Relaxed structures: Ba2CPNBr2

Superlattices of Ba2CPNBr2 and Ba2CPNI2 were built with (100) interfaces. Each has n planes of Br and then n of I, and n was varied. Indices refer to the conventional cell of the ordered crystal (Cm). Each stands free: its atoms and lattice relaxed, so the two kinds of layer share one in-plane lattice. The two pure crystals are given unstrained, in the same structure.

Ba2CPNBr2 (Cm), relaxed in LDA (GPAW):
{"group": "Cm", "cell": {"a": 9.442, "b": 4.987, "c": 8.578, "beta": 100.89}, "sites": [["Ba", "2a", 0.1897, 0.5, 0.7676], ["Ba", "2a", 0.2748, 0, 0.2477], ["Br", "2a", 0.127, 0.5, 0.3802], ["Br", "2a", 0.3554, 0, 0.6388], ["C", "2a", 0.0257, 0, 0.9736], ["N", "2a", 0.1179, 0, 0.8934], ["P", "2a", 0.4095, 0.5, 0.0987]]}

Ba2CPNBr2 (Cm), relaxed in MS2 (VASP):
{"group": "Cm", "cell": {"a": 9.56, "b": 5.157, "c": 8.822, "beta": 100.27}, "sites": [["Ba", "2a", 0.1912, 0.5, 0.7682], ["Ba", "2a", 0.2785, 0, 0.2482], ["Br", "2a", 0.1334, 0.5, 0.3814], ["Br", "2a", 0.3561, 0, 0.6414], ["C", "2a", 0.023, 0, 0.9731], ["N", "2a", 0.1116, 0, 0.8919], ["P", "2a", 0.4063, 0.5, 0.0959]]}

Ba2CPNIBr (Cm), 1 + 1 superlattice, relaxed in PBEsol (VASP):
{"group": "Cm", "cell": {"a": 9.465, "b": 5.016, "c": 9.472, "beta": 100.29}, "sites": [["Ba", "2a", 0.1952, 0.5, 0.7754], ["Ba", "2a", 0.2665, 0, 0.2155], ["Br", "2a", 0.3613, 0, 0.6617], ["C", "2a", 0.0243, 0, 0.9711], ["I", "2a", 0.1262, 0.5, 0.3908], ["N", "2a", 0.1186, 0, 0.8996], ["P", "2a", 0.4079, 0.5, 0.0859]]}

Ba2CPNIBr (Cm), 1 + 1 superlattice, relaxed in LDA (GPAW):
{"group": "Cm", "cell": {"a": 9.448, "b": 4.96, "c": 9.243, "beta": 100.54}, "sites": [["Ba", "2a", 0.1929, 0.5, 0.7749], ["Ba", "2a", 0.2677, 0, 0.2196], ["Br", "2a", 0.3595, 0, 0.6564], ["C", "2a", 0.0256, 0, 0.9707], ["I", "2a", 0.1245, 0.5, 0.3916], ["N", "2a", 0.1204, 0, 0.8993], ["P", "2a", 0.4094, 0.5, 0.0875]]}

Ba2CPNIBr (Cm), 1 + 1 superlattice, relaxed in MS2 (VASP):
{"group": "Cm", "cell": {"a": 9.456, "b": 5.119, "c": 9.761, "beta": 99.84}, "sites": [["Ba", "2a", 0.1982, 0.5, 0.7762], ["Ba", "2a", 0.2668, 0, 0.2127], ["Br", "2a", 0.3634, 0, 0.67], ["C", "2a", 0.0217, 0, 0.9689], ["I", "2a", 0.1314, 0.5, 0.3926], ["N", "2a", 0.1123, 0, 0.8963], ["P", "2a", 0.4062, 0.5, 0.0833]]}

Ba2CPNIBr (Pm), 2 + 2 superlattice, relaxed in PBEsol (VASP):
{"group": "Pm", "cell": {"a": 8.305, "b": 5.039, "c": 10.544, "beta": 98.21}, "sites": [["Ba", "1a", 0.2412, 0, 0.3147], ["Ba", "1a", 0.7568, 0, 0.6829], ["Ba", "1b", 0.2373, 0.5, 0.7818], ["Ba", "1b", 0.7899, 0.5, 0.1599], ["Br", "1a", 0.3595, 0, 0.6266], ["Br", "1b", 0.6377, 0.5, 0.8545], ["C", "1a", 0.998, 0, 0.0246], ["C", "1b", 0.9718, 0.5, 0.5333], ["I", "1a", 0.662, 0, 0.3562], ["I", "1b", 0.35, 0.5, 0.1184], ["N", "1a", 0.9483, 0, 0.1279], ["N", "1b", 0.9073, 0.5, 0.6297], ["P", "1a", 0.0712, 0, 0.885], ["P", "1b", 0.0691, 0.5, 0.4046]]}

Ba2CPNIBr (Pm), 2 + 2 superlattice, relaxed in LDA (GPAW):
{"group": "Pm", "cell": {"a": 8.177, "b": 4.982, "c": 10.467, "beta": 98.47}, "sites": [["Ba", "1a", 0.2437, 0, 0.3141], ["Ba", "1a", 0.7551, 0, 0.6822], ["Ba", "1b", 0.2366, 0.5, 0.7795], ["Ba", "1b", 0.7905, 0.5, 0.1585], ["Br", "1a", 0.3576, 0, 0.6248], ["Br", "1b", 0.6379, 0.5, 0.8542], ["C", "1a", 0.9984, 0, 0.0262], ["C", "1b", 0.9698, 0.5, 0.5344], ["I", "1a", 0.6659, 0, 0.3562], ["I", "1b", 0.3489, 0.5, 0.1163], ["N", "1a", 0.9492, 0, 0.1299], ["N", "1b", 0.9036, 0.5, 0.6302], ["P", "1a", 0.072, 0, 0.8864], ["P", "1b", 0.0708, 0.5, 0.407]]}

Ba2CPNI2 (Cm), relaxed in PBEsol (VASP):
{"group": "Cm", "cell": {"a": 11.063, "b": 5.071, "c": 8.258, "beta": 96.68}, "sites": [["Ba", "2a", 0.1667, 0.5, 0.7822], ["Ba", "2a", 0.3073, 0, 0.2311], ["C", "2a", 0.0287, 0, 0.9888], ["I", "2a", 0.1212, 0.5, 0.3457], ["I", "2a", 0.355, 0, 0.653], ["N", "2a", 0.1295, 0, 0.9433], ["P", "2a", 0.3917, 0.5, 0.0559]]}

Ba2CPNI2 (Cm), relaxed in LDA (GPAW):
{"group": "Cm", "cell": {"a": 11.029, "b": 5.014, "c": 8.087, "beta": 96.75}, "sites": [["Ba", "2a", 0.1648, 0.5, 0.7821], ["Ba", "2a", 0.307, 0, 0.2323], ["C", "2a", 0.0301, 0, 0.9886], ["I", "2a", 0.1194, 0.5, 0.3421], ["I", "2a", 0.3549, 0, 0.656], ["N", "2a", 0.1309, 0, 0.9434], ["P", "2a", 0.393, 0.5, 0.0554]]}
